Relaxed structures from a DFT study of these cases:
- an O vacancy near the interface of amorphous HfO2 on amorphous InGaZn4O7
- an O vacancy with added H near the interface of amorphous HfO2 on amorphous InGaZn4O7

They can include metastable forms and reference structures, such as a clean host or a free molecule. Learned potentials proposed many of the starting structures, and made any amorphous part.

A periodic cell (Ga11HHf40In11O156Zn44, charge +3), relaxed in r2SCAN:
263
Lattice="11 0 0 0 11 0 0 0 26.5684" pbc="T T T"
O 4.559 8.539 0.094
O 0.189 7.008 0.27
Zn 10.102 0.561 0.409
O 9.751 9.564 0.369
O 3.073 6.379 0.505
H 7.642 0.836 0.723
In 1.707 2.44 0.894
Zn 7.285 6.992 0.884
O 6.949 8.943 0.978
O 2.087 9.91 1.054
Zn 5.328 1.711 1.16
O 6.145 5.46 1.237
Zn 2.965 8.254 1.36
O 1.37 4.451 1.483
O 5.178 10.842 1.641
O 8.647 0.745 1.909
Zn 4.43 5.968 1.945
Zn 10.321 6.923 1.869
O 0.062 1.789 2.035
In 8.582 9.588 2.18
Zn 3.295 10.873 2.224
O 2.815 1.765 2.494
O 5.467 3.024 2.508
O 8.558 7.128 2.478
Zn 6.9 4.239 2.589
Zn 5.606 9.062 2.559
Ga 9.406 2.235 2.749
O 8.823 3.96 2.687
O 4.226 7.76 2.841
Zn 1.519 5.055 3.257
O 3.494 5.36 3.584
O 0.089 6.402 3.599
Zn 1.082 1.783 3.704
In 3.834 3.18 3.762
O 7.031 9.806 3.751
O 10.044 9.243 3.869
In 8.899 5.678 4.119
O 3.923 10.519 4.064
Zn 5.723 0.181 4.368
O 9.905 1.848 4.538
O 1.797 3.452 4.472
O 6.958 4.889 4.516
O 2.078 8.339 4.45
Ga 3.546 7.011 4.589
Ga 0.261 7.983 4.602
Zn 10.134 10.959 4.79
O 5.089 2.025 5.029
O 1.216 0.269 5.092
Zn 8.074 8.916 5.106
Ga 2.646 9.966 5.185
Zn 6.415 3.352 5.487
O 8.196 7.13 5.654
O 4.991 7.383 5.668
O 10.004 4.957 5.805
Zn 1.023 4.681 5.896
Zn 9.556 3.06 6.097
Zn 6.426 6.109 6.085
O 2.37 6.097 6.181
O 8.877 10.366 6.197
O 0.01 7.931 6.431
O 5.997 10.813 6.381
Ga 1.166 1.38 6.629
O 7.757 2.42 6.732
Zn 5.289 8.965 6.734
Zn 4.663 1.288 6.759
O 5.319 4.487 6.84
O 0.452 3.032 6.912
O 3.219 9.404 6.873
Ga 7.651 0.522 6.972
O 2.835 1.075 7.341
In 9.448 6.552 7.312
Zn 3.676 5.295 7.448
Zn 10.351 9.551 7.448
Zn 1.958 7.665 7.477
O 0.013 0.399 7.682
O 7.609 5.497 7.931
O 6.339 8.325 8.29
In 6.539 3.652 8.418
Ga 2.626 10.441 8.446
O 5.204 2.002 8.494
Zn 0.643 3.885 8.724
O 10.685 5.567 8.706
O 9.381 8.365 8.722
O 1.294 9.134 8.703
O 7.673 0.285 8.769
O 2.609 4.144 8.834
O 3.43 6.911 8.802
Zn 3.295 2.353 9.197
Ga 0.219 0.942 9.446
Zn 4.631 8.331 9.399
O 4.172 10.223 9.539
Zn 5.731 0.526 9.616
In 6.753 6.45 9.57
O 2.036 0.765 9.789
In 7.696 9.343 9.773
O 10.746 2.622 9.882
O 5.328 4.905 9.974
In 10.9 8.93 10.325
Zn 8.236 1.372 10.447
O 7.351 3.136 10.394
In 3.269 5.503 10.404
O 10.095 10.878 10.379
Ga 10.288 5.899 10.451
O 6.07 8.001 10.799
O 8.433 6.121 10.854
O 4.036 2.119 11.033
O 0.564 7.102 11.027
O 6.89 10.987 11.101
Zn 5.561 3.37 11.337
In 3.358 0.014 11.493
O 8.921 8.869 11.484
Zn 8.415 4.272 11.628
O 10.42 4.567 11.743
Zn 10.805 2.643 11.847
O 1.607 9.812 11.864
O 3.729 6.896 12.044
O 2.276 4.603 12.056
Zn 2.098 7.968 12.089
Zn 9.344 10.641 12.233
O 9.093 1.631 12.275
Zn 2.752 2.682 12.456
Zn 8.263 7.382 12.521
Ga 5.179 7.98 12.491
O 4.699 9.748 12.521
Zn 0.582 5.534 13.043
Zn 6.342 10.799 12.952
O 1.011 1.806 13.137
O 5.145 4.048 13.114
O 3.759 0.971 13.449
O 6.496 7.072 13.424
Zn 3.517 5.197 13.523
Zn 1.028 10.826 13.542
O 8.176 4.135 13.555
O 1.387 7.256 13.725
O 6.552 1.641 13.759
Ga 8.276 2.297 13.846
O 9.561 6.701 13.811
O 10.203 10.029 13.859
Zn 6.454 5.099 14.014
Zn 10.71 8.174 14.31
O 7.158 9.637 14.294
O 2.993 3.253 14.417
O 0.006 4.353 14.64
Hf 4.849 2.29 14.67
Zn 4.048 10.372 14.655
O 4.477 8.402 14.771
O 2.072 10.005 14.991
O 9.331 1.54 15.146
Hf 1.168 2.798 15.072
Hf 9.286 5.298 15.268
O 3.164 5.923 15.304
Hf 2.552 7.856 15.371
Hf 8.75 10.358 15.387
Hf 6.499 7.913 15.52
O 7.283 5.962 15.595
O 5.244 3.889 15.931
O 4.782 0.788 16.055
O 0.628 7.959 16.117
O 8.466 8.384 16.106
O 8.248 3.797 16.198
O 0.849 1.29 16.291
O 7.569 0.5 16.575
O 10.268 10.04 16.641
O 1.999 3.522 16.828
Hf 3.543 4.817 16.963
O 5.347 6.598 16.979
Hf 1.297 10.373 16.997
O 9.776 6.04 17.051
O 5.876 9.139 17.054
Hf 8.829 2.104 17.174
O 2.87 8.839 17.188
Hf 6.684 4.764 17.341
Hf 10.12 8.024 17.445
Hf 5.863 0.099 17.686
O 10.326 3.525 18.017
Hf 4.445 7.982 18.186
O 7.311 2.88 18.28
O 2.997 6.262 18.261
O 2.046 0.565 18.432
O 10.154 1.055 18.375
Hf 1.02 2.286 18.373
O 4.956 4.316 18.42
O 0.358 9.345 18.671
O 7.738 5.894 18.757
O 8.773 8.697 18.904
O 7.483 0.259 19.045
O 4.654 9.943 19.009
Hf 9.662 5.132 19.106
O 0.236 6.671 19.127
O 5.142 1.538 19.219
O 2.323 3.781 19.284
Hf 9.373 10.626 19.576
O 5.662 7.439 19.773
Hf 4.232 3.301 19.998
Hf 1.859 5.698 19.968
Hf 7.22 2.024 20.234
Hf 7.703 7.616 20.182
O 8.649 3.669 20.358
Hf 1.254 8.981 20.39
O 0.646 2.079 20.484
O 2.834 7.637 20.468
Hf 4.401 0.039 20.625
O 10.963 4.654 20.709
O 8.949 1.136 20.89
O 9.097 6.468 20.92
O 5.949 3.461 21.08
O 2.489 10.355 21.148
O 10.969 10.504 21.05
O 3.447 1.793 21.239
O 3.614 5.022 21.156
O 8.448 9.575 21.326
O 6.203 0.578 21.452
Hf 10.011 2.756 21.484
Hf 4.729 7.427 21.606
Hf 1.635 1.061 21.932
O 4.848 9.465 21.882
O 0.272 8.208 21.997
O 6.802 7.997 22.084
O 1.441 5.912 22.221
Hf 10.273 5.787 22.406
O 5.788 5.946 22.599
Hf 6.734 10.045 22.64
O 7.91 2.606 22.754
Hf 9.93 10.032 22.782
Hf 6.552 4.131 22.913
O 10.83 1.189 23.034
O 1.826 2.99 23.015
Hf 2.929 4.586 23.02
O 10.34 3.895 23.171
O 3.599 7.365 23.27
O 8.299 5.514 23.354
Hf 1.535 7.622 23.499
O 4.641 3.524 23.585
O 8.332 10.952 23.633
O 8.896 8.386 23.783
O 2.518 0.561 23.851
Hf 7.164 7.138 23.971
O 5.814 0.733 24.204
O 10.961 6.644 24.271
O 0.249 9.472 24.376
O 6.221 8.984 24.501
Hf 4.114 1.726 24.563
Hf 7.753 1.656 24.579
Hf 0.23 2.62 24.614
O 2.481 5.734 24.666
O 7.164 3.661 25.017
Zn 8.83 4.811 25.213
O 5.736 6.175 25.186
O 2.36 8.448 25.171
Hf 3.995 7.143 25.368
O 9.496 1.813 25.472
Hf 9.972 8.135 25.519
O 1.951 3.312 25.586
Hf 2.011 10.397 25.591
O 10.568 4.274 25.757
O 8.39 6.791 25.807
O 3.897 0.122 25.907
O 0.843 0.987 26.067
O 4.642 2.737 26.241
Zn 5.725 4.369 26.176
Hf 5.713 10.109 26.2
Hf 1.236 5.331 26.271
O 7.028 0.824 26.486

A periodic cell (Ga11HHf40In11O156Zn44, charge +1), relaxed in r2SCAN:
263
Lattice="11 0 0 0 11 0 0 0 26.5684" pbc="T T T"
O 4.47 8.579 0.115
O 0.084 7.408 0.597
H 0.779 8.1 0.576
O 2.958 6.493 0.669
In 1.433 2.542 0.849
O 6.909 9.014 0.893
Zn 7.35 7.099 1.078
O 1.803 9.905 1.187
Zn 10.969 10.816 1.15
O 6.184 5.548 1.292
Zn 5.926 1.76 1.443
O 1.305 4.527 1.442
Zn 3.02 8.429 1.503
O 5.162 10.939 1.498
In 8.21 10.559 1.568
Zn 4.461 6.024 1.983
Zn 3.304 0.064 2.067
O 10.849 1.659 2.061
Zn 9.902 8.505 2.225
O 7.773 1.471 2.323
O 2.614 1.847 2.439
O 5.398 3.255 2.545
Zn 5.673 9.157 2.505
O 8.538 7.259 2.626
O 8.9 4.164 2.677
Zn 6.931 4.377 2.699
Ga 9.265 2.399 2.814
O 4.323 7.837 2.872
Zn 1.521 5.202 3.199
O 3.489 5.447 3.603
O 7.081 10.001 3.616
Zn 0.983 1.887 3.723
In 3.747 3.209 3.713
O 0.178 6.445 3.761
O 10.312 9.213 4.03
O 3.949 10.65 3.953
In 9.079 5.802 4.071
Zn 5.769 0.275 4.346
O 1.752 3.546 4.425
O 9.939 1.914 4.545
O 2.224 8.39 4.522
O 7.108 4.944 4.606
Ga 3.635 7.06 4.624
Zn 10.188 0.001 4.787
Ga 0.454 7.931 4.782
Zn 8.173 8.935 4.78
O 5.052 2.097 5.018
O 1.279 0.349 5.092
Ga 2.746 10.07 5.15
Zn 6.38 3.419 5.457
O 8.293 7.256 5.654
O 5.072 7.423 5.711
Zn 1.026 4.762 5.863
O 10.021 5.008 5.865
Zn 9.556 3.128 6.114
Zn 6.545 6.182 6.088
O 8.887 10.4 6.131
O 2.409 6.138 6.229
O 6.012 10.878 6.362
Ga 1.2 1.421 6.636
O 0.128 7.953 6.591
O 7.766 2.46 6.732
Zn 5.355 9.025 6.749
Zn 4.688 1.351 6.756
Ga 7.678 0.551 6.941
O 0.481 3.066 6.903
O 5.354 4.534 6.863
O 3.3 9.535 6.864
In 9.474 6.606 7.322
O 2.864 1.174 7.391
Zn 10.282 9.592 7.402
Zn 3.71 5.325 7.465
Zn 1.999 7.693 7.558
O 0.074 0.383 7.675
O 7.626 5.571 7.954
O 6.356 8.385 8.34
In 6.585 3.69 8.406
O 5.238 2.05 8.496
Ga 2.674 10.505 8.451
O 7.703 0.312 8.748
Zn 0.655 3.927 8.702
O 10.693 5.604 8.729
O 9.413 8.424 8.745
O 3.482 6.944 8.835
O 1.427 9.164 8.796
O 2.62 4.187 8.872
Zn 3.324 2.396 9.203
Ga 0.238 0.968 9.428
Zn 4.644 8.39 9.443
Zn 5.745 0.58 9.626
In 6.747 6.494 9.599
O 4.197 10.282 9.582
O 2.043 0.815 9.818
O 10.693 2.643 9.809
In 7.723 9.382 9.786
O 5.349 4.931 10.016
In 10.958 8.978 10.321
Zn 8.268 1.392 10.42
O 7.371 3.158 10.398
In 3.292 5.543 10.438
O 10.107 10.914 10.37
Ga 10.293 5.946 10.464
O 6.057 8.028 10.849
O 8.439 6.151 10.873
O 4.08 2.123 11.032
O 6.908 0.012 11.09
O 0.561 7.139 11.055
Zn 5.574 3.39 11.349
In 3.325 0.012 11.516
O 8.946 8.897 11.494
Zn 8.422 4.298 11.63
O 10.421 4.583 11.724
Zn 10.781 2.658 11.768
O 1.584 9.818 11.913
O 2.293 4.615 12.071
O 3.714 6.912 12.086
Zn 2.074 7.978 12.162
Zn 9.418 10.662 12.234
O 9.087 1.631 12.279
Zn 2.745 2.689 12.392
Zn 8.302 7.413 12.536
Ga 5.17 7.969 12.558
O 4.703 9.758 12.579
Zn 6.375 10.794 12.933
O 1.017 1.846 12.98
Zn 0.58 5.458 13.063
O 5.143 4.027 13.159
O 6.546 7.041 13.405
O 3.705 0.961 13.451
O 8.184 4.123 13.558
Zn 3.488 5.137 13.611
Zn 1.043 10.894 13.687
O 6.539 1.626 13.778
Ga 8.267 2.29 13.847
O 1.386 7.136 13.76
O 9.541 6.684 13.874
O 10.209 9.997 13.866
Zn 6.482 5.101 13.961
Zn 10.742 8.144 14.302
O 7.15 9.595 14.275
O 2.956 3.229 14.394
O 10.941 4.288 14.637
Zn 4.076 10.278 14.589
Hf 4.804 2.244 14.671
O 4.513 8.22 14.716
O 2.179 9.751 14.879
Hf 1.146 2.715 14.996
O 9.299 1.53 15.168
Hf 9.278 5.27 15.324
O 3.098 5.772 15.441
Hf 2.572 7.73 15.396
Hf 8.731 10.341 15.354
Hf 6.502 7.846 15.509
O 0.97 0.883 15.625
O 7.258 5.899 15.602
O 4.763 0.69 16.012
O 5.104 3.773 16.035
O 0.633 7.96 16.135
O 8.458 8.352 16.098
O 8.203 3.769 16.232
O 7.531 0.459 16.551
O 10.232 10.014 16.613
O 1.857 3.313 16.828
Hf 1.295 10.273 16.854
O 5.364 6.541 17.007
O 5.869 9.088 17.009
Hf 3.398 4.646 17.119
O 9.81 6.025 17.12
Hf 8.74 2.065 17.203
O 2.885 8.746 17.185
Hf 6.595 4.698 17.36
Hf 10.074 8.037 17.428
Hf 5.833 0.055 17.662
O 10.264 3.501 18.049
O 1.942 0.66 18.11
Hf 4.468 7.912 18.169
O 10.137 1.021 18.307
O 7.237 2.824 18.314
O 2.986 6.209 18.371
Hf 0.909 2.274 18.525
O 4.886 4.239 18.504
O 0.312 9.368 18.629
O 7.676 5.797 18.742
O 8.742 8.63 18.912
O 7.468 0.227 19.019
O 4.697 9.858 18.967
O 5.081 1.455 19.218
Hf 9.562 5.08 19.164
O 2.305 3.757 19.258
O 0.305 6.809 19.344
Hf 9.346 10.573 19.558
O 5.607 7.384 19.826
Hf 4.183 3.18 20.078
Hf 1.844 5.628 20.105
Hf 7.196 1.941 20.294
Hf 7.65 7.63 20.263
O 8.648 3.591 20.361
Hf 1.037 8.722 20.354
O 0.613 1.942 20.531
Hf 4.346 10.921 20.581
O 10.934 4.635 20.737
O 2.707 7.524 20.727
O 2.387 10.243 20.683
O 8.963 1.074 20.848
O 8.978 6.358 20.913
O 10.867 10.297 21.045
O 5.895 3.366 21.103
O 3.333 1.621 21.214
O 3.575 4.944 21.229
O 8.356 9.475 21.301
O 6.156 0.478 21.443
Hf 9.989 2.689 21.567
Hf 4.678 7.314 21.66
Hf 1.573 0.7 21.89
O 4.732 9.382 21.89
O 10.978 7.908 22.047
O 6.707 7.907 22.138
O 1.411 5.846 22.354
Hf 10.223 5.83 22.419
O 7.868 2.491 22.674
O 5.729 5.821 22.664
Hf 6.639 9.971 22.68
O 1.705 3.103 22.91
Hf 9.943 9.863 22.858
O 10.791 1.084 22.966
Hf 6.523 3.986 22.969
Hf 2.921 4.532 23.141
O 1.405 9.702 23.148
O 10.307 3.89 23.203
O 8.276 5.426 23.42
O 3.609 7.333 23.405
Hf 1.598 7.671 23.412
O 4.607 3.384 23.618
O 8.303 10.825 23.574
O 8.868 8.152 23.667
O 2.291 0.899 23.884
Hf 7.046 6.983 24.043
O 5.747 0.558 24.273
Hf 0.513 2.402 24.506
O 0.005 6.633 24.482
O 6.154 8.854 24.502
Hf 7.765 1.463 24.65
Hf 4.048 1.806 24.88
Zn 9.125 4.109 24.877
O 2.517 5.584 24.868
O 10.612 9.68 24.948
O 7.155 3.523 24.97
O 9.539 2.101 25.139
O 5.587 6.057 25.246
Hf 1.786 10.37 25.189
O 2.071 8.298 25.307
Hf 9.794 7.927 25.406
Hf 3.929 7.127 25.486
O 2.374 2.876 25.57
O 0.016 4.124 25.735
O 3.673 10.951 25.781
O 8.177 6.89 25.872
O 0.748 0.872 26.136
Hf 5.636 10.165 26.065
O 7.339 0.392 26.342
Zn 5.901 4.34 26.29
O 5.076 2.553 26.395
Hf 1.156 5.642 26.358

A periodic cell (Ga11HHf40In11O156Zn44, charge +1), relaxed in r2SCAN:
263
Lattice="11 0 0 0 11 0 0 0 26.5684" pbc="T T T"
O 4.488 8.626 0.065
O 2.983 6.518 0.633
O 10.901 7.192 0.576
In 1.478 2.615 0.833
O 6.98 9.047 0.86
Zn 7.361 7.141 1.124
O 1.849 10.053 1.161
O 6.201 5.583 1.28
Zn 10.986 10.851 1.312
Zn 5.96 1.798 1.43
Zn 2.945 8.467 1.368
O 1.351 4.583 1.46
O 5.192 10.978 1.479
In 8.32 10.567 1.615
Zn 4.444 6.016 1.926
Zn 3.344 0.125 2.076
O 10.888 1.783 2.05
O 7.752 1.516 2.329
Zn 10.249 7.86 2.292
O 2.628 1.897 2.443
Zn 5.686 9.215 2.432
O 5.341 3.312 2.483
O 8.877 4.19 2.684
Zn 6.903 4.375 2.69
O 4.323 7.895 2.748
Ga 9.264 2.421 2.794
O 8.456 7.293 2.769
Zn 1.513 5.219 3.246
O 3.485 5.516 3.604
O 7.098 10.003 3.571
Zn 0.983 1.918 3.728
In 3.748 3.246 3.725
O 0.135 6.514 3.679
O 10.352 9.144 3.935
O 3.97 10.628 3.936
In 9.005 5.739 4.147
Zn 5.795 0.26 4.332
O 1.752 3.58 4.443
Ga 3.755 7.195 4.447
O 9.938 1.886 4.517
O 2.25 8.375 4.546
Zn 8.223 8.759 4.509
O 7.04 4.918 4.611
Zn 10.152 10.945 4.67
Ga 0.479 7.93 4.83
O 5.036 2.088 4.998
O 1.279 0.336 5.065
Ga 2.76 10.084 5.146
Zn 6.365 3.388 5.486
O 8.268 7.224 5.672
O 5.085 7.448 5.66
Zn 1.001 4.681 5.95
O 10.007 4.963 5.865
Zn 9.541 3.066 6.108
Zn 6.508 6.166 6.111
O 8.899 10.398 6.068
O 6.016 10.878 6.339
O 2.255 6.055 6.413
Ga 1.178 1.358 6.636
O 0.081 7.941 6.605
Zn 4.667 1.316 6.739
O 7.753 2.436 6.728
Zn 5.367 9.03 6.744
O 3.35 9.592 6.848
Ga 7.69 0.516 6.908
O 0.428 2.988 6.927
O 5.338 4.529 6.882
In 9.453 6.579 7.333
O 2.848 1.183 7.398
Zn 10.18 9.577 7.355
Zn 3.675 5.276 7.471
O 0.121 0.283 7.702
Zn 1.905 7.556 7.667
O 7.617 5.539 7.963
O 6.347 8.354 8.332
In 6.575 3.661 8.418
Ga 2.678 10.466 8.441
O 5.237 2.021 8.482
O 7.716 0.272 8.722
Zn 0.65 3.894 8.72
O 10.693 5.583 8.73
O 9.405 8.401 8.747
O 1.498 9.076 8.843
O 2.605 4.138 8.911
O 3.513 6.89 8.874
Zn 3.323 2.352 9.199
Ga 0.248 0.931 9.434
Zn 4.633 8.369 9.436
Zn 5.76 0.549 9.599
In 6.729 6.466 9.602
O 4.21 10.263 9.578
O 2.049 0.765 9.822
O 10.683 2.601 9.812
In 7.714 9.351 9.786
O 5.363 4.886 10.038
In 10.959 8.954 10.303
Zn 8.29 1.357 10.401
O 7.38 3.117 10.396
O 10.109 10.887 10.377
In 3.31 5.496 10.457
Ga 10.284 5.924 10.466
O 6.058 8.007 10.846
O 8.431 6.126 10.871
O 4.08 2.095 11.034
O 0.547 7.119 11.063
O 6.916 10.993 11.077
Zn 5.589 3.34 11.361
O 8.942 8.874 11.494
In 3.333 10.986 11.511
Zn 8.42 4.27 11.622
O 10.421 4.557 11.721
Zn 10.781 2.632 11.771
O 1.59 9.796 11.921
O 2.289 4.591 12.084
O 3.719 6.88 12.113
Zn 2.076 7.954 12.154
Zn 9.413 10.634 12.236
O 9.09 1.608 12.279
Zn 2.755 2.666 12.397
Zn 8.294 7.393 12.531
Ga 5.173 7.954 12.552
O 4.709 9.74 12.577
Zn 6.379 10.781 12.922
O 1.022 1.825 12.984
Zn 0.584 5.446 13.055
O 5.148 4.009 13.16
O 6.542 7.038 13.415
O 3.717 0.946 13.455
O 8.183 4.112 13.553
Zn 3.497 5.132 13.605
Zn 1.046 10.874 13.679
O 6.541 1.614 13.769
Ga 8.268 2.277 13.84
O 1.385 7.129 13.762
O 9.541 6.676 13.866
O 10.207 9.991 13.875
Zn 6.48 5.094 13.962
Zn 10.74 8.136 14.294
O 7.144 9.598 14.287
O 2.963 3.216 14.4
O 10.943 4.28 14.633
Zn 4.08 10.272 14.593
Hf 4.811 2.235 14.672
O 4.511 8.23 14.739
O 2.178 9.754 14.886
Hf 1.147 2.705 14.987
O 9.299 1.529 15.168
Hf 9.278 5.264 15.31
O 3.107 5.771 15.431
Hf 2.571 7.728 15.396
Hf 8.728 10.338 15.363
Hf 6.497 7.849 15.523
O 0.967 0.888 15.649
O 7.256 5.9 15.6
O 4.767 0.691 16.024
O 5.118 3.774 16.032
O 0.631 7.963 16.13
O 8.456 8.351 16.105
O 8.2 3.772 16.226
O 7.529 0.465 16.558
O 10.227 10.012 16.626
O 1.86 3.304 16.82
Hf 1.296 10.272 16.857
O 5.371 6.554 17.015
O 5.869 9.091 17.04
Hf 3.402 4.637 17.099
O 9.806 6.022 17.103
Hf 8.74 2.075 17.196
O 2.878 8.747 17.189
Hf 6.601 4.715 17.357
Hf 10.082 8.03 17.429
Hf 5.83 0.057 17.674
O 10.269 3.508 18.048
O 1.945 0.64 18.146
Hf 4.452 7.914 18.183
O 10.149 1.031 18.29
O 7.247 2.844 18.317
O 2.983 6.202 18.337
Hf 0.919 2.277 18.507
O 4.893 4.258 18.494
O 0.329 9.363 18.626
O 7.687 5.832 18.743
O 8.752 8.651 18.91
O 7.473 0.238 19.025
O 4.654 9.878 18.981
O 5.093 1.47 19.221
O 2.315 3.767 19.234
Hf 9.585 5.1 19.152
O 0.302 6.788 19.292
Hf 9.362 10.596 19.538
O 5.612 7.401 19.83
Hf 4.192 3.206 20.068
Hf 1.856 5.631 20.082
Hf 7.654 7.625 20.23
Hf 7.206 1.968 20.289
Hf 1.072 8.728 20.339
O 8.652 3.624 20.359
O 0.61 1.984 20.518
O 2.761 7.527 20.636
Hf 4.349 10.952 20.598
O 10.944 4.654 20.738
O 8.979 1.1 20.836
O 8.995 6.383 20.897
O 2.406 10.215 20.883
O 10.897 10.328 21.016
O 5.91 3.412 21.084
O 3.325 1.654 21.184
O 3.55 4.914 21.243
O 8.397 9.507 21.303
O 6.161 0.517 21.444
Hf 9.988 2.726 21.566
Hf 4.685 7.375 21.665
Hf 1.563 0.784 21.903
O 4.789 9.417 21.886
O 0.039 7.899 21.967
O 6.754 7.937 22.123
O 1.433 5.862 22.345
Hf 10.229 5.862 22.407
O 7.861 2.529 22.659
O 5.703 5.88 22.667
Hf 6.672 10.01 22.677
Hf 9.924 9.877 22.782
O 1.698 3.05 22.889
Hf 6.53 4.045 22.94
O 10.784 1.131 22.965
Hf 2.884 4.514 23.15
O 10.307 3.927 23.212
O 8.275 5.478 23.379
O 3.597 7.514 23.404
O 1.037 9.668 23.422
Hf 1.567 7.66 23.472
O 4.625 3.418 23.595
O 8.338 10.873 23.581
O 8.961 8.205 23.7
O 2.354 0.808 23.86
Hf 7.074 7.031 24.028
O 5.771 0.574 24.249
Hf 0.501 2.433 24.523
O 10.977 6.657 24.462
O 6.214 8.9 24.485
Hf 7.737 1.518 24.641
Hf 4.073 1.829 24.849
O 2.48 5.694 24.8
O 7.194 3.593 24.95
Zn 9.149 4.145 24.89
O 9.537 2.091 25.143
O 5.602 6.105 25.227
Hf 1.835 10.412 25.329
Hf 3.941 7.166 25.449
O 2.021 8.329 25.377
O 10.378 9.874 25.378
O 2.415 2.926 25.503
Hf 9.798 7.89 25.529
H 9.883 10.683 25.576
O 0.033 4.142 25.744
O 3.719 0.007 25.806
O 8.174 6.893 25.875
O 0.779 0.968 26.126
Hf 5.695 10.206 26.062
O 7.391 0.419 26.325
O 5.141 2.569 26.344
Zn 5.93 4.382 26.274
Hf 1.131 5.726 26.402
